Relaxed structures from a DFT study of interstitial F in B4C (Cm)

They can include metastable forms and reference structures, such as a clean host or a free molecule. Learned potentials proposed many of the starting structures, and made any amorphous part.

A periodic cell (B252C63F, net moment 1 μB), relaxed in r2SCAN with forces of up to 0.13 eV/Å left:
316
Lattice="1.4589 0 13.2618 -10.6971 -8.391 -4.4211 10.6971 -8.391 4.4211" pbc="T T T"
B -8.303 -9.267 -3.078
B -8.301 -7.464 -3.077
B -5.378 -9.766 -2.148
B -5.374 -7.017 -2.148
B -4.504 -11.188 -1.632
B -8.86 -8.368 -1.627
B -4.502 -5.596 -1.637
B -6.301 -11.188 -1.514
B -6.297 -5.593 -1.514
C -5.247 -8.391 -1.322
B -2.217 -11.188 -0.844
B -6.587 -8.392 -0.837
B -2.212 -5.592 -0.837
C -3.557 -11.188 -0.342
C -7.922 -8.385 -0.329
C -3.562 -5.6 -0.339
C -2.648 -13.977 -0.026
B -0.003 -11.188 0.002
B -4.381 -8.396 0.001
C -2.648 -8.4 -0.026
C -2.637 -2.795 0.012
B 0.914 -15.303 0.519
B 0.875 -12.617 0.524
B -3.509 -12.544 0.526
B -7.877 -9.753 0.533
B -3.51 -9.833 0.526
B 0.876 -9.76 0.524
B 0.914 -7.075 0.518
B -7.88 -7.028 0.53
B -3.503 -6.964 0.526
B -3.602 -4.259 0.522
B 0.871 -4.199 0.531
B 0.87 -1.397 0.533
B -1.991 -14.859 1.34
B -2.001 -13.072 1.347
B 2.383 -12.088 1.345
B 2.383 -10.289 1.346
B -2.001 -9.305 1.346
B -1.992 -7.518 1.339
B 2.396 -6.523 1.343
B 2.394 -4.719 1.343
B -2.065 -3.879 1.294
B -0.538 -15.787 1.416
B -0.571 -12.095 1.434
B -6.372 -10.289 1.352
B -0.571 -10.282 1.435
B -4.95 -9.303 1.436
B -4.949 -7.484 1.435
B -0.537 -6.591 1.414
B -6.373 -6.494 1.352
B -0.611 -4.861 1.389
B -0.61 -0.737 1.392
F -0.722 -2.802 1.905
B 0.964 -15.331 2.276
B -3.437 -12.559 2.276
B 0.946 -12.606 2.275
B 5.32 -12.561 2.273
B -7.809 -9.766 2.279
B -3.437 -9.817 2.276
B 0.946 -9.77 2.275
B 5.321 -9.814 2.273
B -7.812 -7.017 2.278
B -3.429 -6.974 2.273
B 0.964 -7.046 2.275
B 5.323 -6.967 2.273
B -3.459 -4.224 2.29
B 1.006 -4.202 2.287
B 5.319 -4.219 2.273
B 1.004 -1.394 2.288
B -2.558 -13.979 2.793
B 1.82 -11.188 2.792
B -2.558 -8.398 2.793
B 6.194 -8.388 2.784
B 1.837 -5.618 2.793
B 0.023 -11.188 2.905
B -4.355 -8.394 2.905
B 4.4 -8.393 2.906
B 0.031 -5.617 2.896
B -2.693 -2.795 2.917
C 1.081 -13.969 3.108
C -3.308 -11.188 3.103
C 5.447 -11.188 3.099
C -7.681 -8.389 3.104
C 1.081 -8.406 3.108
C -3.316 -5.605 3.108
C 5.45 -5.593 3.098
C 1.112 -2.798 3.132
B -0.352 -2.797 3.306
B -0.266 -13.985 3.576
B -4.65 -11.188 3.582
B 4.101 -11.188 3.575
B -9.025 -8.397 3.576
B -0.266 -8.391 3.576
B 8.484 -8.391 3.584
B -4.655 -5.61 3.594
B 4.11 -5.593 3.584
C -1.606 -13.984 4.08
C -5.987 -11.188 4.089
C 2.765 -11.188 4.087
C -1.606 -8.393 4.08
C 7.134 -8.384 4.081
C -5.995 -5.593 4.088
C 2.775 -5.601 4.092
C -1.63 -2.796 4.089
B 1.944 -13.98 4.427
C 3.674 -13.984 4.402
B -2.435 -11.188 4.422
C -0.701 -11.188 4.396
B 6.301 -11.188 4.422
B -6.813 -8.392 4.425
C -5.078 -8.393 4.397
B 1.944 -8.396 4.427
C 3.674 -8.392 4.401
B -2.43 -5.592 4.423
C -0.699 -5.599 4.392
B 6.316 -5.59 4.422
B 1.944 -2.797 4.434
C 3.68 -2.797 4.406
B -1.56 -12.624 4.945
B -1.56 -9.752 4.945
B 7.094 -9.724 4.943
B -5.938 -6.957 4.947
B -1.56 -7.031 4.945
B 7.193 -7.021 4.947
B -1.555 -4.146 4.943
B 2.81 -12.547 4.952
B -5.939 -9.828 4.951
B 2.809 -9.83 4.951
B 2.817 -6.957 4.951
B 2.819 -4.232 4.954
B 8.624 -10.096 5.714
B -0.052 -15.882 5.764
B 4.307 -13.088 5.772
B -0.054 -12.088 5.766
B -0.054 -10.288 5.766
B -4.428 -9.292 5.766
B 4.307 -9.287 5.771
B -4.425 -7.491 5.763
B 4.323 -7.49 5.773
B -0.052 -6.493 5.763
B -0.049 -4.69 5.76
B 4.326 -3.696 5.773
B -0.049 -0.903 5.761
B 1.369 -14.893 5.856
B 1.367 -13.076 5.859
B -3.005 -12.097 5.853
B 5.705 -12.093 5.859
B -3.005 -10.279 5.854
B 5.702 -10.283 5.859
B -7.38 -9.297 5.861
B 1.367 -9.3 5.858
B -7.38 -7.479 5.858
B 1.369 -7.483 5.856
B -3.002 -6.503 5.855
B 5.748 -6.501 5.856
B -3.002 -4.684 5.853
B 5.746 -4.682 5.857
B 1.372 -3.706 5.857
B 1.372 -1.889 5.858
B -1.49 -12.611 6.694
B 2.88 -12.563 6.702
B -5.864 -9.812 6.698
B -1.489 -9.765 6.694
B 2.879 -9.813 6.702
B 7.234 -9.758 6.711
B -5.858 -6.966 6.693
B -1.487 -7.016 6.695
B 2.885 -6.968 6.699
B 7.268 -7.011 6.694
B -1.484 -4.17 6.693
B 2.888 -4.219 6.7
B 3.757 -13.986 7.218
B -0.617 -11.188 7.211
B -4.985 -8.389 7.211
B 3.756 -8.391 7.218
B -0.61 -5.593 7.21
B 3.764 -2.797 7.219
B 1.961 -13.986 7.327
B -2.412 -11.188 7.323
B 6.272 -11.188 7.337
B -6.779 -8.384 7.324
B 1.961 -8.391 7.327
B 10.728 -8.37 7.319
B -2.406 -5.593 7.325
B 6.342 -5.591 7.326
B 1.965 -2.797 7.331
C -1.359 -13.984 7.52
C -5.747 -11.188 7.524
C 3.009 -11.188 7.527
C -1.359 -8.391 7.519
C 7.381 -8.378 7.53
C -5.721 -5.595 7.521
C 3.016 -5.595 7.525
C -1.35 -2.797 7.525
B 1.665 -11.188 7.998
B -2.701 -8.39 7.994
B 6.042 -8.374 8.016
B 1.672 -5.587 7.997
C 0.328 -11.188 8.502
C -4.039 -8.389 8.503
C 4.701 -8.393 8.51
C 0.334 -5.593 8.507
B -0.491 -13.983 8.841
C 1.242 -13.983 8.818
B -4.869 -11.188 8.841
C -3.134 -11.188 8.816
C 5.589 -11.188 8.828
C -7.496 -8.375 8.81
B -0.491 -8.394 8.841
C 1.241 -8.393 8.818
B 8.267 -8.393 8.845
C 9.999 -8.387 8.813
B -4.855 -5.591 8.842
C -3.125 -5.591 8.818
B 3.884 -5.594 8.846
C 5.619 -5.592 8.818
C 1.247 -2.797 8.829
B 3.869 -11.188 8.854
B -0.486 -2.797 8.85
B 0.384 -15.419 9.364
B -3.992 -12.624 9.364
B 4.75 -12.625 9.374
B 0.381 -12.547 9.366
B -3.992 -9.752 9.364
B 0.381 -9.829 9.365
B 4.75 -9.752 9.374
B 9.141 -9.838 9.364
B -3.987 -7.029 9.366
B 0.384 -6.957 9.364
B 4.759 -7.029 9.368
B 9.137 -6.955 9.367
B -3.985 -4.155 9.365
B 0.385 -4.234 9.377
B 4.758 -4.157 9.372
B 0.386 -1.361 9.377
B 1.893 -14.881 10.186
B 1.888 -13.082 10.187
B -2.484 -12.087 10.184
B 6.266 -12.089 10.188
B -2.484 -10.289 10.184
B 6.266 -10.287 10.188
B 1.889 -9.294 10.186
B 1.892 -7.495 10.186
B -2.478 -6.494 10.185
B 6.272 -6.494 10.184
B -2.478 -4.691 10.188
B 6.269 -4.693 10.188
B 1.895 -3.698 10.199
B 1.895 -1.897 10.199
B -1.06 -14.891 10.272
B -1.062 -13.074 10.274
B 3.31 -12.098 10.284
B -5.436 -10.276 10.273
B 3.309 -10.28 10.284
B -1.062 -9.303 10.273
B 7.696 -9.301 10.274
B -1.06 -7.486 10.273
B 7.694 -7.483 10.277
B -5.424 -6.494 10.274
B 3.317 -6.506 10.278
B 3.317 -4.688 10.282
B -1.056 -3.705 10.286
B -1.057 -1.889 10.286
B 0.453 -15.399 11.111
B 0.453 -12.56 11.114
B 4.833 -12.611 11.119
B 0.453 -9.816 11.114
B 4.834 -9.766 11.119
B 9.213 -9.814 11.114
B 0.453 -6.977 11.111
B 4.839 -7.018 11.114
B 9.21 -6.969 11.116
B 0.46 -4.222 11.13
B 4.833 -4.173 11.119
B 0.46 -1.371 11.13
B 1.33 -13.978 11.631
B 5.708 -11.188 11.635
B 1.33 -8.399 11.631
B 10.086 -8.392 11.632
B 5.712 -5.596 11.632
B -0.467 -13.98 11.744
B -0.467 -8.396 11.744
B 8.291 -8.392 11.746
B 3.918 -5.601 11.745
B 1.335 -2.797 11.652
B 3.91 -11.189 11.752
B -0.468 -2.797 11.765
C 0.585 -11.188 11.943
C 4.976 -8.39 11.941
C 0.587 -5.612 11.942
B 3.631 -13.969 12.408
B 8.002 -11.188 12.412
B 3.632 -8.408 12.407
B 7.996 -5.595 12.415
B 3.61 -2.797 12.438
C 2.293 -13.958 12.907
C 6.663 -11.188 12.92
C 2.293 -8.42 12.906
C 11.032 -8.393 12.928
C 6.658 -5.596 12.924
C 2.276 -2.798 12.955
B 1.482 -16.722 13.247
C 3.192 -11.188 13.242
C 7.572 -8.394 13.239
B 1.482 -5.656 13.246
C 3.201 -5.611 13.231
B 5.842 -8.395 13.262
B 6.711 -9.831 13.787
B 6.71 -6.957 13.786
B 8.219 -9.293 14.608
B 8.218 -7.491 14.606
B 5.267 -13.073 14.695
B 5.267 -9.304 14.694
B 5.273 -7.492 14.695
B 5.262 -3.71 14.694
C 11.285 -8.373 16.364

A periodic cell (B96C24F, charge -1), relaxed in r2SCAN with forces of up to 0.26 eV/Å left:
121
Lattice="-4.8622 0 8.8409 -8.7521 -5.594 -0.0004 8.7521 -5.594 0.0004" pbc="T T T"
B 0.877 -9.734 0.513
B -3.503 -6.958 0.522
B 0.881 -7.018 0.509
B 5.258 -6.96 0.531
B -3.502 -4.234 0.522
B 5.249 -4.242 0.517
B 0.87 -4.147 0.501
B 0.885 -1.413 0.5
B -1.996 -9.296 1.341
B -1.998 -7.497 1.344
B -6.36 -6.464 1.315
B -6.367 -4.67 1.329
B 2.377 -4.69 1.323
B -1.994 -3.696 1.343
B -1.982 -1.897 1.349
B -0.567 -10.27 1.418
B -4.947 -7.48 1.418
B 3.808 -7.48 1.427
B -0.574 -6.511 1.398
B 2.379 -6.488 1.35
B -0.57 -4.678 1.428
B -4.942 -3.694 1.427
B 3.806 -3.705 1.424
B -0.559 -0.895 1.421
B -7.779 -6.972 2.226
B 0.974 -4.117 2.214
B 0.941 -9.751 2.262
B -3.437 -6.974 2.269
B 0.935 -7.012 2.253
B 5.323 -6.973 2.276
B -3.429 -4.216 2.269
B 5.316 -4.226 2.267
B -2.559 -8.402 2.786
B -6.927 -5.567 2.768
B 1.796 -5.575 2.774
B -2.533 -2.798 2.8
B -4.349 -8.39 2.901
B -0.05 -5.669 2.865
B -8.723 -5.593 2.883
B -4.346 -2.793 2.9
C 1.124 -2.683 3.017
C 1.053 -8.378 3.09
C -3.346 -5.6 3.084
C 5.434 -5.598 3.101
B -0.288 -8.397 3.579
B -4.682 -5.579 3.561
B 4.089 -5.574 3.583
B -0.147 -3.039 3.689
C -1.627 -8.443 4.086
C -6.006 -5.571 4.085
C 2.747 -5.557 4.082
C -1.588 -2.85 4.078
C -0.874 -5.792 4.335
C -5.056 -8.369 4.402
B 1.925 -8.372 4.412
B -6.742 -8.329 4.375
C -9.447 -5.622 4.379
B -2.509 -5.637 4.431
F 0.386 -4.148 4.364
C -5.09 -2.783 4.388
B -2.43 -0.03 4.414
B -1.558 -9.793 4.935
B -1.631 -7.088 4.939
B 2.797 -6.931 4.936
B -5.955 -4.213 4.939
B -1.55 -1.482 4.921
B -5.919 -6.929 4.955
B -1.707 -4.19 4.968
B 2.832 -4.198 4.974
B -0.103 -6.461 5.74
B -2.991 -10.293 5.847
B -4.404 -9.287 5.773
B -4.426 -7.487 5.783
B 1.338 -7.46 5.84
B -8.796 -6.516 5.757
B -8.802 -4.714 5.752
B -7.398 -3.689 5.846
B -4.458 -3.694 5.77
B -4.442 -1.892 5.753
B -2.998 -0.923 5.844
B -7.353 -7.483 5.86
B -3.04 -6.53 5.884
B -3.058 -4.707 5.867
B -0.017 -4.668 5.968
B 1.437 -3.673 6.042
B -5.81 -9.782 6.726
B -1.521 -7.039 6.702
B -5.847 -6.945 6.704
B 2.87 -6.948 6.684
B -10.229 -4.189 6.682
B -5.888 -4.197 6.687
B -1.512 -4.189 6.7
B -1.485 -1.438 6.682
B -4.943 -8.361 7.221
B -9.359 -5.608 7.201
B -5.01 -2.778 7.201
B -11.154 -5.597 7.31
B -2.448 -5.63 7.332
B -0.674 -5.636 7.251
B -6.804 -2.78 7.317
B -6.72 -8.353 7.374
C -1.34 -8.418 7.514
C -5.733 -5.567 7.511
C 3.016 -5.577 7.521
C -1.37 -2.802 7.527
B -2.679 -8.373 7.981
B -7.076 -5.591 7.986
B 1.654 -5.575 7.95
B -2.714 -2.793 7.985
C -4.008 -8.374 8.505
C -8.412 -5.597 8.497
C 0.328 -5.611 8.502
C -4.054 -2.78 8.48
B -4.863 -11.177 8.833
C -7.494 -8.384 8.827
C -11.876 -5.571 8.795
B -4.871 -5.583 8.832
C -3.148 -5.601 8.807
B -9.233 -2.802 8.837
C -7.508 -2.792 8.816
B -0.483 -2.804 8.833

A periodic cell (B96C24F, charge -1), relaxed in r2SCAN with forces of up to 0.16 eV/Å left:
121
Lattice="-4.8622 0 8.8409 -8.7521 -5.594 -0.0004 8.7521 -5.594 0.0004" pbc="T T T"
B 0.863 -9.728 0.51
B -3.477 -6.961 0.474
B 0.887 -7.003 0.51
B 5.235 -6.952 0.516
B -3.514 -4.23 0.521
B 5.27 -4.247 0.488
B 0.878 -4.128 0.516
B 0.844 -1.407 0.502
B -4.915 -7.496 1.224
B -6.389 -6.463 1.199
B -1.973 -9.301 1.285
B -1.951 -7.491 1.303
B 2.388 -6.469 1.333
B -6.385 -4.679 1.347
B 2.399 -4.667 1.323
B -2.011 -3.697 1.343
B -2.01 -1.892 1.336
B -0.578 -10.263 1.396
B 3.799 -7.475 1.425
B -0.549 -6.486 1.41
B -0.568 -4.662 1.421
B -4.958 -3.695 1.426
B 3.834 -3.675 1.398
B -0.583 -0.895 1.422
B -3.307 -6.97 2.193
B 5.367 -4.247 2.232
B 0.914 -9.726 2.257
B -7.812 -6.974 2.252
B 0.953 -6.985 2.259
B 5.311 -6.978 2.267
B -3.451 -4.24 2.278
B 0.953 -4.138 2.265
B -2.526 -8.406 2.748
B 1.828 -5.563 2.779
B -6.997 -5.506 2.833
B -2.568 -2.802 2.781
B -4.255 -8.493 2.886
B -8.752 -5.562 2.883
B 0.024 -5.569 2.886
B -4.366 -2.8 2.903
F -5.375 -6.937 2.965
C 1.07 -8.351 3.089
C -3.376 -5.625 3.074
C 5.456 -5.606 3.075
C 1.089 -2.758 3.096
B -4.813 -5.793 3.508
B -0.272 -8.368 3.559
B 4.111 -5.573 3.551
B -0.26 -2.774 3.557
C -1.605 -8.384 4.067
C 2.775 -5.575 4.073
C -1.604 -2.785 4.061
C -6.082 -5.429 4.192
C -5.018 -8.499 4.431
B -6.78 -8.366 4.429
B 1.919 -8.341 4.431
C -9.464 -5.576 4.381
B -2.485 -5.588 4.38
C -0.723 -5.58 4.367
B 6.312 -5.588 4.405
C -5.093 -2.769 4.403
B -1.569 -9.741 4.93
B -1.579 -7.014 4.919
B 2.807 -6.926 4.942
B -1.577 -4.157 4.913
B -1.564 -1.426 4.928
B -6.024 -6.841 5.021
B 2.823 -4.231 4.953
B -5.978 -4.144 4.987
B -4.455 -7.478 5.738
B -0.071 -6.471 5.748
B -0.067 -4.683 5.744
B -3.006 -10.273 5.843
B -4.428 -9.3 5.778
B -8.814 -6.483 5.756
B -3.024 -6.493 5.834
B -8.812 -4.674 5.758
B -3.028 -4.673 5.824
B -4.445 -3.666 5.765
B 1.369 -3.694 5.839
B -4.439 -1.872 5.762
B -3.011 -0.894 5.84
B -7.393 -7.478 5.865
B 1.357 -7.437 5.856
B -7.404 -3.645 5.877
B -1.498 -9.754 6.68
B -5.874 -6.954 6.711
B -1.502 -7.003 6.671
B 2.877 -6.937 6.693
B -5.88 -4.175 6.709
B -1.509 -4.166 6.655
B 2.882 -4.211 6.696
B -1.497 -1.414 6.675
B -4.984 -8.373 7.201
B -9.373 -5.583 7.197
B -0.632 -5.582 7.188
B -4.993 -2.765 7.211
B -6.766 -8.406 7.315
B -11.174 -5.579 7.304
B -2.42 -5.578 7.3
B -6.796 -2.761 7.335
C -1.365 -8.378 7.504
C -5.729 -5.566 7.522
C 3.001 -5.572 7.518
C -1.355 -2.803 7.476
B -2.705 -8.373 7.983
B -7.073 -5.568 7.986
B 1.658 -5.584 7.981
B -2.683 -2.767 8.003
C -4.041 -8.366 8.493
C -8.414 -5.577 8.473
C 0.32 -5.607 8.474
C -4.034 -2.767 8.489
B -4.888 -11.163 8.827
C -7.465 -8.428 8.773
B -0.497 -8.385 8.832
C -11.922 -5.561 8.778
B -4.853 -5.567 8.833
C -3.126 -5.569 8.799
C -7.518 -2.779 8.815
B -0.422 -2.816 8.751

A periodic cell (B96C24F, charge +1), relaxed in HSE06:
121
Lattice="-4.8622 0 8.8409 -8.7521 -5.594 -0.0004 8.7521 -5.594 0.0004" pbc="T T T"
B -4.376 -2.814 0.013
B 0.867 -9.747 0.513
B -3.49 -6.956 0.514
B 0.885 -7.017 0.49
B 5.249 -6.969 0.542
B -3.507 -4.243 0.535
B 5.253 -4.236 0.521
B 0.877 -4.143 0.489
B 0.875 -1.427 0.508
B -1.994 -9.292 1.334
B -1.984 -7.492 1.331
B -6.372 -6.493 1.329
B 2.391 -6.485 1.316
B -6.379 -4.696 1.33
B 2.39 -4.68 1.306
B -2.004 -3.703 1.349
B -0.571 -10.281 1.426
B -4.938 -7.475 1.417
B 3.805 -7.484 1.427
B -0.558 -6.487 1.402
B -0.563 -4.675 1.414
B -4.954 -3.713 1.442
B 3.814 -3.696 1.42
B -2.001 -1.91 1.357
B -0.573 -0.91 1.429
B 0.959 -7.001 2.224
B 0.957 -4.157 2.239
B 0.945 -9.761 2.258
B -3.422 -6.969 2.266
B 5.317 -6.973 2.285
B -3.438 -4.226 2.293
B 5.323 -4.221 2.264
B 0.949 -1.42 2.26
B 1.837 -5.571 2.745
B -2.555 -8.398 2.782
B -6.929 -5.587 2.776
B -2.563 -2.813 2.814
B -4.345 -8.386 2.89
B -8.727 -5.597 2.901
B 0.074 -5.604 2.865
B -4.389 -2.775 2.909
C 1.041 -8.363 3.047
C -3.258 -5.608 3.127
C 5.442 -5.594 3.096
C 1.095 -2.793 3.079
B -0.299 -8.427 3.511
B -0.251 -2.79 3.544
B -4.621 -5.588 3.55
B 4.094 -5.575 3.564
C -1.608 -8.445 4.071
C -5.971 -5.555 4.067
C 2.745 -5.547 4.056
C -1.579 -2.841 4.089
B -6.794 -8.371 4.406
C -5.065 -8.371 4.377
B 1.841 -8.337 4.398
B -2.275 -5.691 4.366
C -0.591 -5.653 4.367
C -9.465 -5.615 4.393
C -5.237 -2.683 4.353
B -2.44 -0.02 4.415
B -1.57 -9.784 4.94
B -1.479 -7.106 4.931
B -5.921 -6.933 4.927
B 2.722 -6.877 4.928
B -6.095 -4.2 4.91
B -1.362 -4.24 4.903
B 2.837 -4.198 4.924
B -1.568 -1.467 4.946
F -3.597 -3.998 5.358
B -4.413 -9.281 5.748
B -4.404 -7.486 5.737
B -4.791 -3.434 5.71
B -3.003 -10.285 5.848
B -7.367 -7.469 5.839
B -2.917 -6.581 5.828
B -8.812 -6.504 5.76
B -0.02 -6.522 5.761
B -2.65 -4.903 5.839
B -8.838 -4.707 5.76
B 0.064 -4.739 5.766
B -7.463 -3.673 5.847
B 1.424 -3.691 5.848
B -4.545 -1.751 5.772
B 1.332 -7.467 5.858
B -3.026 -0.903 5.852
B -5.837 -9.782 6.677
B -1.495 -9.786 6.694
B -1.432 -7.064 6.691
B -5.844 -6.944 6.671
B 2.805 -6.901 6.698
B -5.954 -4.179 6.685
B -1.348 -4.209 6.69
B -1.497 -1.44 6.69
B -4.964 -8.37 7.193
B -9.368 -5.607 7.21
B -0.538 -5.632 7.215
B -5.066 -2.719 7.224
B -6.761 -8.37 7.312
B -11.165 -5.602 7.325
B -2.327 -5.641 7.343
B -6.838 -2.765 7.339
C -1.335 -8.419 7.523
C -5.726 -5.558 7.482
C 3.014 -5.539 7.52
C -1.343 -2.831 7.501
B -2.684 -8.409 7.993
B -7.07 -5.593 7.982
B 1.687 -5.572 8.023
B -2.688 -2.78 7.987
C -4.027 -8.385 8.487
C -8.409 -5.594 8.496
C 0.355 -5.614 8.529
C -4.047 -2.78 8.453
B -4.863 -11.181 8.833
B -9.222 -8.394 8.829
C -7.497 -8.387 8.805
C -11.89 -5.591 8.809
B -4.854 -5.573 8.809
C -3.112 -5.59 8.791
C -7.53 -2.795 8.833

A periodic cell (B96C24F, net moment 1 μB), relaxed in HSE06:
121
Lattice="-4.8622 0 8.8409 -8.7521 -5.594 -0.0004 8.7521 -5.594 0.0004" pbc="T T T"
C -2.638 -2.795 0.014
B 4.372 -2.798 0
B 0.907 -9.724 0.523
B 0.91 -7.062 0.52
B -3.507 -6.958 0.525
B 5.158 -6.929 0.522
B -3.587 -4.255 0.52
B 0.877 -4.195 0.529
B 5.249 -4.228 0.524
B 0.88 -1.403 0.529
B -2 -9.28 1.343
B -2.001 -7.503 1.34
B -6.363 -6.477 1.347
B 2.376 -6.511 1.348
B -6.375 -4.681 1.348
B 2.39 -4.715 1.346
B -2.062 -3.854 1.303
B -2.076 -1.721 1.301
B -0.543 -10.208 1.422
B -4.947 -7.481 1.433
B 3.772 -7.491 1.435
B -0.542 -6.575 1.421
B -0.602 -4.845 1.391
B -4.977 -3.696 1.435
B 3.807 -3.706 1.434
B -0.603 -0.754 1.399
F -0.695 -2.805 1.908
B 0.958 -9.747 2.283
B -7.748 -6.996 2.289
B -3.434 -6.967 2.275
B 0.958 -7.036 2.28
B 5.289 -6.96 2.29
B -3.454 -4.221 2.288
B 1.005 -4.194 2.291
B 5.32 -4.217 2.274
B -2.559 -8.389 2.793
B -6.921 -5.578 2.799
B 1.832 -5.611 2.798
B -4.354 -8.391 2.91
B -8.724 -5.58 2.903
B 0.029 -5.61 2.902
B -4.416 -2.797 2.922
B -2.681 -2.792 2.909
C 1.091 -8.391 3.119
C -3.31 -5.598 3.107
C 5.439 -5.584 3.11
C 1.118 -2.797 3.136
B -0.348 -2.801 3.294
B -0.263 -8.391 3.574
B -4.648 -5.604 3.601
B 4.102 -5.582 3.603
C -1.606 -8.391 4.078
C -5.988 -5.587 4.1
C 2.762 -5.603 4.102
C -1.623 -2.797 4.086
B -6.805 -8.394 4.436
C -5.079 -8.389 4.406
B -11.178 -5.596 4.423
C -9.453 -5.59 4.397
B -2.426 -5.594 4.423
C -0.7 -5.594 4.396
B -6.812 -2.799 4.448
C -5.099 -2.796 4.423
B -1.558 -9.752 4.946
B -1.554 -7.03 4.943
B -1.557 -4.145 4.941
B -1.553 -1.449 4.941
B -5.936 -6.957 4.955
B 2.812 -6.957 4.97
B -5.937 -4.232 4.967
B 2.819 -4.232 4.954
B -4.428 -9.291 5.768
B -4.428 -7.495 5.766
B -8.805 -6.499 5.762
B -0.053 -6.49 5.767
B -8.807 -4.698 5.767
B -0.054 -4.69 5.758
B -4.431 -3.698 5.785
B -4.432 -1.898 5.784
B -3 -10.278 5.854
B -7.379 -7.485 5.857
B 1.369 -7.483 5.872
B -2.998 -6.505 5.854
B -3 -4.688 5.853
B -7.382 -3.705 5.873
B 1.374 -3.703 5.86
B -2.997 -0.908 5.854
B -1.486 -9.767 6.693
B -5.866 -6.973 6.696
B -1.482 -7.015 6.689
B 2.886 -6.967 6.717
B -5.864 -4.221 6.714
B -1.489 -4.167 6.69
B 2.888 -4.216 6.694
B -1.489 -1.425 6.688
B -4.988 -8.391 7.211
B -9.368 -5.6 7.202
B -0.616 -5.586 7.2
B -4.989 -2.797 7.235
B -6.784 -8.392 7.329
B -11.157 -5.594 7.324
B -2.405 -5.597 7.322
B -6.791 -2.798 7.35
C -1.336 -8.387 7.509
C -5.731 -5.607 7.526
C 3.022 -5.581 7.527
C -1.363 -2.796 7.521
B -2.684 -8.392 7.971
B -7.077 -5.592 7.997
B 1.674 -5.592 7.996
B -2.706 -2.796 8.006
C -4.02 -8.393 8.479
C -8.428 -5.596 8.499
C 0.323 -5.588 8.498
C -4.04 -2.797 8.53
B -4.84 -11.142 8.831
C -7.513 -8.389 8.818
B -0.492 -8.391 8.837
C -11.877 -5.583 8.816
B -4.839 -5.647 8.828
C -3.125 -5.604 8.814

A periodic cell (B96C24F, charge -1), relaxed in HSE06:
121
Lattice="-4.8622 0 8.8409 -8.7521 -5.594 -0.0004 8.7521 -5.594 0.0004" pbc="T T T"
B 0.006 -11.156 0.006
B 4.337 -8.392 0.002
B 0.006 -5.628 0.006
C -2.671 -2.797 0.007
B 4.372 -2.798 0.001
B 0.889 -9.732 0.527
B 0.889 -7.051 0.528
B -3.507 -6.957 0.522
B 5.162 -6.939 0.525
B -3.588 -4.25 0.526
B 0.882 -4.192 0.54
B 5.246 -4.231 0.523
B 0.885 -1.401 0.54
B -2.002 -9.284 1.341
B -2.001 -7.501 1.338
B -6.356 -6.467 1.347
B 2.364 -6.521 1.341
B -6.386 -4.672 1.338
B 2.396 -4.724 1.345
B -2.118 -3.806 1.311
B -2.117 -1.792 1.31
B -0.553 -10.226 1.427
B -4.944 -7.478 1.433
B 3.752 -7.5 1.427
B -0.554 -6.552 1.43
B -0.628 -4.806 1.41
B -5.001 -3.686 1.429
B 3.807 -3.706 1.436
B -0.63 -0.782 1.412
F -0.538 -2.791 1.913
B 0.949 -9.753 2.28
B -7.707 -6.995 2.307
B -3.433 -6.968 2.271
B 0.948 -7.028 2.281
B 5.262 -6.964 2.27
B -3.491 -4.223 2.27
B 1.043 -4.192 2.308
B 5.318 -4.219 2.272
B -2.559 -8.39 2.789
B -6.909 -5.57 2.795
B 1.843 -5.617 2.796
B -2.645 -2.796 2.822
B -4.35 -8.389 2.912
B -8.718 -5.597 2.901
B 0.034 -5.589 2.902
B -4.384 -2.797 2.925
C 1.087 -8.39 3.117
C -3.311 -5.6 3.1
C 5.441 -5.587 3.1
C 1.181 -2.797 3.157
B -0.3 -2.799 3.277
B -0.266 -8.391 3.568
B -4.646 -5.585 3.59
B 4.105 -5.603 3.591
C -1.607 -8.391 4.077
C -5.981 -5.582 4.105
C 2.771 -5.606 4.106
C -1.598 -2.799 4.051
C -5.064 -8.391 4.417
C -9.454 -5.6 4.391
B -2.429 -5.585 4.418
C -0.702 -5.59 4.393
B -6.817 -2.798 4.448
C -5.102 -2.798 4.418
B -2.429 -0.011 4.417
B -6.779 -8.392 4.456
B -1.558 -9.759 4.939
B -1.559 -7.024 4.939
B -1.557 -4.133 4.927
B -1.556 -1.463 4.926
B -5.924 -6.952 4.963
B 2.811 -6.961 4.971
B -5.941 -4.229 4.97
B 2.827 -4.237 4.963
B -4.422 -9.294 5.776
B -4.42 -7.493 5.774
B -8.807 -6.506 5.754
B -0.057 -6.489 5.764
B -8.808 -4.705 5.76
B -2.998 -4.679 5.85
B -0.053 -4.688 5.752
B -4.435 -3.697 5.783
B -4.433 -1.904 5.779
B -2.997 -10.282 5.851
B -7.37 -7.482 5.863
B 1.368 -7.481 5.875
B -2.999 -6.496 5.854
B -7.386 -3.704 5.876
B 1.38 -3.701 5.866
B -3 -0.911 5.851
B -1.485 -9.769 6.684
B -5.86 -6.969 6.704
B -1.487 -7.013 6.684
B 2.887 -6.968 6.719
B -5.868 -4.219 6.718
B -1.489 -4.166 6.683
B 2.89 -4.218 6.704
B -1.491 -1.428 6.682
B -4.98 -8.391 7.218
B -9.369 -5.604 7.196
B -0.616 -5.584 7.197
B -4.988 -2.797 7.237
B -6.778 -8.39 7.331
B -11.157 -5.591 7.319
B -2.405 -5.595 7.32
B -6.797 -2.796 7.354
C -1.36 -8.391 7.499
C -5.74 -5.602 7.535
C 3.014 -5.585 7.535
C -1.36 -2.797 7.519
B -2.694 -8.39 7.995
B -7.085 -5.578 8.024
B 1.669 -5.608 8.023
B -2.702 -2.797 8.006
C -4.03 -8.39 8.498
C -8.442 -5.597 8.494
C 0.312 -5.589 8.494
C -4.034 -2.796 8.53
C -7.512 -8.391 8.818
C -11.887 -5.587 8.813
C -3.136 -5.601 8.813
